Relaxed crystal structures

HfV6Rh (P4/mmm), relaxed in r2SCAN:
{"group": "P4/mmm", "cell": {"a": 4.308, "c": 6.296}, "sites": [["Hf", "1a", 0, 0, 0], ["V", "1b", 0, 0, 0.5], ["V", "1c", 0.5, 0.5, 0], ["V", "4i", 0, 0.5, 0.2662], ["Rh", "1d", 0.5, 0.5, 0.5]]}

HfV6Rh (P4/nmm), relaxed in r2SCAN:
{"group": "P4/nmm", "origin": 2, "cell": {"a": 3.033, "c": 25.161}, "sites": [["Hf", "2c", 0.25, 0.25, 0.0438], ["Rh", "2c", 0.25, 0.25, 0.8834], ["V", "2c", 0.25, 0.25, 0.1776], ["V", "2c", 0.25, 0.25, 0.7649], ["V", "2c", 0.25, 0.25, 0.292], ["V", "2c", 0.25, 0.25, 0.6471], ["V", "2c", 0.25, 0.25, 0.4114], ["V", "2c", 0.25, 0.25, 0.5306]]}

HfV6Rh (Pm), relaxed in r2SCAN:
{"group": "Pm", "cell": {"a": 9.515, "b": 4.849, "c": 17.688, "beta": 89.99}, "sites": [["V", "1a", 0.074, 0, 0.113], ["V", "1a", 0.4449, 0, 0.6112], ["V", "1b", 0.9452, 0.5, 0.8705], ["V", "1b", 0.5802, 0.5, 0.372], ["Rh", "1a", 0.1421, 0, 0.2501], ["Rh", "1a", 0.3774, 0, 0.748], ["Rh", "1b", 0.8783, 0.5, 0.7335], ["Rh", "1b", 0.642, 0.5, 0.2352], ["V", "1a", 0.3373, 0, 0.154], ["V", "1a", 0.1813, 0, 0.6502], ["V", "1b", 0.6821, 0.5, 0.8303], ["V", "1b", 0.8435, 0.5, 0.3322], ["V", "1a", 0.6114, 0, 0.1831], ["V", "1a", 0.9067, 0, 0.6784], ["V", "1b", 0.4053, 0.5, 0.802], ["V", "1b", 0.1155, 0.5, 0.3063], ["V", "1a", 0.6919, 0, 0.3143], ["V", "1a", 0.8332, 0, 0.8133], ["V", "1b", 0.3321, 0.5, 0.6682], ["V", "1b", 0.1847, 0.5, 0.1706], ["Hf", "1a", 0.4822, 0, 0.4376], ["Hf", "1a", 0.041, 0, 0.9379], ["Hf", "1b", 0.5421, 0.5, 0.5439], ["Hf", "1b", 0.9777, 0.5, 0.0458], ["V", "1a", 0.197, 0, 0.3948], ["V", "1a", 0.3216, 0, 0.8917], ["V", "1b", 0.8242, 0.5, 0.5901], ["V", "1b", 0.6978, 0.5, 0.0915], ["Rh", "1a", 0.8247, 0, 0.0741], ["Rh", "1a", 0.6963, 0, 0.5718], ["Rh", "1b", 0.1942, 0.5, 0.9102], ["V", "1b", 0.3239, 0.5, 0.4068], ["V", "1a", 0.9525, 0, 0.3557], ["V", "1a", 0.5675, 0, 0.8551], ["V", "1b", 0.0671, 0.5, 0.6262], ["V", "1b", 0.4514, 0.5, 0.1295], ["Hf", "1a", 0.5351, 0, 0.0362], ["Hf", "1a", 0.9886, 0, 0.5286], ["Hf", "1b", 0.4848, 0.5, 0.9486], ["V", "1b", 0.0387, 0.5, 0.4455], ["V", "2c", 0.2593, 0.2538, 0.5321], ["V", "2c", 0.2583, 0.2493, 0.0352], ["V", "2c", 0.7657, 0.2518, 0.4491], ["V", "2c", 0.7609, 0.2511, 0.9487], ["V", "2c", 0.3932, 0.2487, 0.2809], ["V", "2c", 0.123, 0.2457, 0.7764], ["V", "2c", 0.6228, 0.2544, 0.7047], ["V", "2c", 0.8971, 0.2542, 0.2069]]}

HfV6Rh (P4/nmm), relaxed in r2SCAN:
{"group": "P4/nmm", "origin": 2, "cell": {"a": 3.044, "c": 75.11}, "sites": [["Hf", "2c", 0.25, 0.25, 0.0147], ["Rh", "2c", 0.25, 0.25, 0.9605], ["Hf", "2c", 0.25, 0.25, 0.0626], ["Rh", "2c", 0.25, 0.25, 0.9134], ["Hf", "2c", 0.25, 0.25, 0.1108], ["Rh", "2c", 0.25, 0.25, 0.8654], ["V", "2c", 0.25, 0.25, 0.1557], ["V", "2c", 0.25, 0.25, 0.8253], ["V", "2c", 0.25, 0.25, 0.1938], ["V", "2c", 0.25, 0.25, 0.7859], ["V", "2c", 0.25, 0.25, 0.2335], ["V", "2c", 0.25, 0.25, 0.7469], ["V", "2c", 0.25, 0.25, 0.2733], ["V", "2c", 0.25, 0.25, 0.7074], ["V", "2c", 0.25, 0.25, 0.3125], ["V", "2c", 0.25, 0.25, 0.6674], ["V", "2c", 0.25, 0.25, 0.3519], ["V", "2c", 0.25, 0.25, 0.6282], ["V", "2c", 0.25, 0.25, 0.3916], ["V", "2c", 0.25, 0.25, 0.5889], ["V", "2c", 0.25, 0.25, 0.431], ["V", "2c", 0.25, 0.25, 0.5493], ["V", "2c", 0.25, 0.25, 0.4705], ["V", "2c", 0.25, 0.25, 0.5098]]}

HfV6Rh (P1), relaxed in r2SCAN:
{"group": "P1", "cell": {"a": 5.144, "b": 5.049, "c": 51.388, "alpha": 88.36, "beta": 88.01, "gamma": 59.37}, "sites": [["V", "1a", 0.5, 0, 0], ["V", "1a", 0.0173, 0.4963, -0.0098], ["V", "1a", 0.5155, 0.4922, -0.0093], ["Hf", "1a", 0, -0.0013, 0.0255], ["Rh", "1a", 0.6744, 0.6477, 0.0363], ["Hf", "1a", 0.329, 0.3296, 0.047], ["V", "1a", 0.8264, 0.3161, 0.0778], ["V", "1a", 0.3254, 0.8186, 0.0778], ["V", "1a", 0.8249, 0.8188, 0.078], ["Hf", "1a", 0.3154, 0.3152, 0.1091], ["Rh", "1a", -0.0193, -0.0221, 0.1196], ["Hf", "1a", 0.6448, 0.642, 0.13], ["V", "1a", 0.1369, 0.6364, 0.1613], ["V", "1a", 0.6367, 0.1368, 0.1613], ["V", "1a", 0.1366, 0.1367, 0.1613], ["Hf", "1a", 0.6282, 0.6319, 0.1925], ["Rh", "1a", 0.2928, 0.2953, 0.203], ["Hf", "1a", -0.0426, -0.041, 0.2134], ["V", "1a", 0.449, -0.0463, 0.2447], ["V", "1a", -0.0508, 0.454, 0.2447], ["V", "1a", 0.4488, 0.4539, 0.2447], ["Hf", "1a", -0.0595, -0.0505, 0.2759], ["Rh", "1a", 0.6056, 0.6121, 0.2863], ["Hf", "1a", 0.2698, 0.2767, 0.2968], ["V", "1a", 0.7628, 0.2689, 0.3283], ["V", "1a", 0.2626, 0.77, 0.3281], ["V", "1a", 0.7616, 0.7697, 0.3279], ["Hf", "1a", 0.2522, 0.2705, 0.3589], ["Rh", "1a", -0.0759, -0.0787, 0.3702], ["Hf", "1a", 0.585, 0.5959, 0.3791], ["V", "1a", 0.0606, 0.5748, 0.4222], ["V", "1a", 0.5848, 0.0836, 0.4096], ["V", "1a", 0.0981, 0.0761, 0.4096], ["V", "1a", 0.5571, 0.5781, 0.4327], ["V", "1a", 0.4473, 0.0786, 0.4549], ["V", "1a", 0.9515, 0.0699, 0.4548], ["V", "1a", 0.3681, 0.5715, 0.4768], ["V", "1a", 0.8589, 0.5715, 0.4771], ["V", "1a", 0.2842, 0.0651, 0.5003], ["V", "1a", 0.7816, 0.0711, 0.5002], ["Rh", "1a", 0.1952, 0.5648, 0.5236], ["V", "1a", 0.695, 0.5645, 0.5242], ["V", "1a", 0.1102, 0.0629, 0.5475], ["V", "1a", 0.6118, 0.0597, 0.5475], ["V", "1a", 0.5278, 0.5579, 0.5701], ["V", "1a", 0.0276, 0.5579, 0.5701], ["V", "1a", 0.4432, 0.0555, 0.5929], ["V", "1a", 0.9441, 0.0536, 0.5929], ["V", "1a", 0.3576, 0.551, 0.6165], ["Rh", "1a", 0.858, 0.551, 0.6165], ["V", "1a", 0.2732, 0.046, 0.6401], ["V", "1a", 0.7719, 0.0488, 0.6401], ["V", "1a", 0.1888, 0.5441, 0.6629], ["V", "1a", 0.6887, 0.5441, 0.6628], ["V", "1a", 0.1043, 0.0418, 0.6856], ["V", "1a", 0.6052, 0.0398, 0.6855], ["Rh", "1a", 0.5195, 0.5372, 0.7092], ["V", "1a", 0.0196, 0.5373, 0.7092], ["V", "1a", 0.4339, 0.0345, 0.7328], ["V", "1a", 0.9346, 0.0327, 0.7328], ["V", "1a", 0.3504, 0.5303, 0.7555], ["V", "1a", 0.85, 0.5302, 0.7555], ["V", "1a", 0.2671, 0.0259, 0.7782], ["V", "1a", 0.7659, 0.0284, 0.7782], ["Rh", "1a", 0.181, 0.5237, 0.8018], ["V", "1a", 0.6806, 0.5242, 0.8018], ["V", "1a", 0.596, 0.0186, 0.8255], ["V", "1a", 0.0947, 0.0218, 0.8254], ["V", "1a", 0.5121, 0.5171, 0.8482], ["V", "1a", 0.0116, 0.5176, 0.8482], ["V", "1a", 0.4267, 0.0163, 0.8709], ["V", "1a", 0.9292, 0.0125, 0.8707], ["V", "1a", 0.3408, 0.5127, 0.8946], ["Rh", "1a", 0.8428, 0.5092, 0.8946], ["V", "1a", 0.2586, 0.0047, 0.9179], ["V", "1a", 0.7597, 0.0075, 0.9176], ["V", "1a", 0.6759, 0.4968, 0.9419], ["V", "1a", 0.1758, 0.5077, 0.9413], ["V", "1a", 0.0847, 0.0019, 0.9663], ["V", "1a", 0.5979, -0.0009, 0.9595]]}

HfV6Rh (P4mm), relaxed in r2SCAN:
{"group": "P4mm", "cell": {"a": 3.052, "c": 25.003}, "sites": [["Hf", "1a", 0, 0, 0], ["Rh", "1b", 0.5, 0.5, 0.0728], ["Hf", "1a", 0, 0, 0.1436], ["Rh", "1b", 0.5, 0.5, 0.2148], ["V", "1a", 0, 0, 0.278], ["V", "1b", 0.5, 0.5, 0.3351], ["V", "1a", 0, 0, 0.3925], ["V", "1b", 0.5, 0.5, 0.4533], ["V", "1a", 0, 0, 0.5114], ["V", "1b", 0.5, 0.5, 0.5704], ["V", "1a", 0, 0, 0.6308], ["V", "1b", 0.5, 0.5, 0.6887], ["V", "1a", 0, 0, 0.7481], ["V", "1b", 0.5, 0.5, 0.8076], ["V", "1a", 0, 0, 0.865], ["V", "1b", 0.5, 0.5, 0.9243]]}

HfV6Rh (P21/m), relaxed in r2SCAN:
{"group": "P2_1/m", "cell": {"a": 3.063, "b": 4.317, "c": 35.446, "beta": 93.64}, "sites": [["Hf", "2e", 0.0301, 0.25, 0.0414], ["Hf", "2e", 0.4266, 0.25, 0.896], ["V", "2e", 0.035, 0.25, 0.5299], ["V", "2e", 0.1841, 0.25, 0.2356], ["V", "2e", 0.1801, 0.25, 0.6469], ["V", "2e", 0.3192, 0.25, 0.3529], ["V", "2e", 0.3158, 0.25, 0.7637], ["V", "2e", 0.4652, 0.25, 0.4711], ["V", "2e", 0.6287, 0.25, 0.1776], ["V", "2e", 0.6118, 0.25, 0.5876], ["V", "2e", 0.7463, 0.25, 0.295], ["V", "2e", 0.7519, 0.25, 0.7066], ["V", "2e", 0.888, 0.25, 0.411], ["V", "2e", 0.8695, 0.25, 0.8206], ["Rh", "2e", 0.0847, 0.25, 0.1206], ["Rh", "2e", 0.4803, 0.25, 0.9729]]}

HfRh (Cmcm), no spin, relaxed in r2SCAN:
{"group": "Cmcm", "cell": {"a": 3.149, "b": 10, "c": 4.456}, "sites": [["Hf", "4c", 0, 0.1412, 0.25], ["Rh", "4c", 0, 0.4071, 0.25]]}
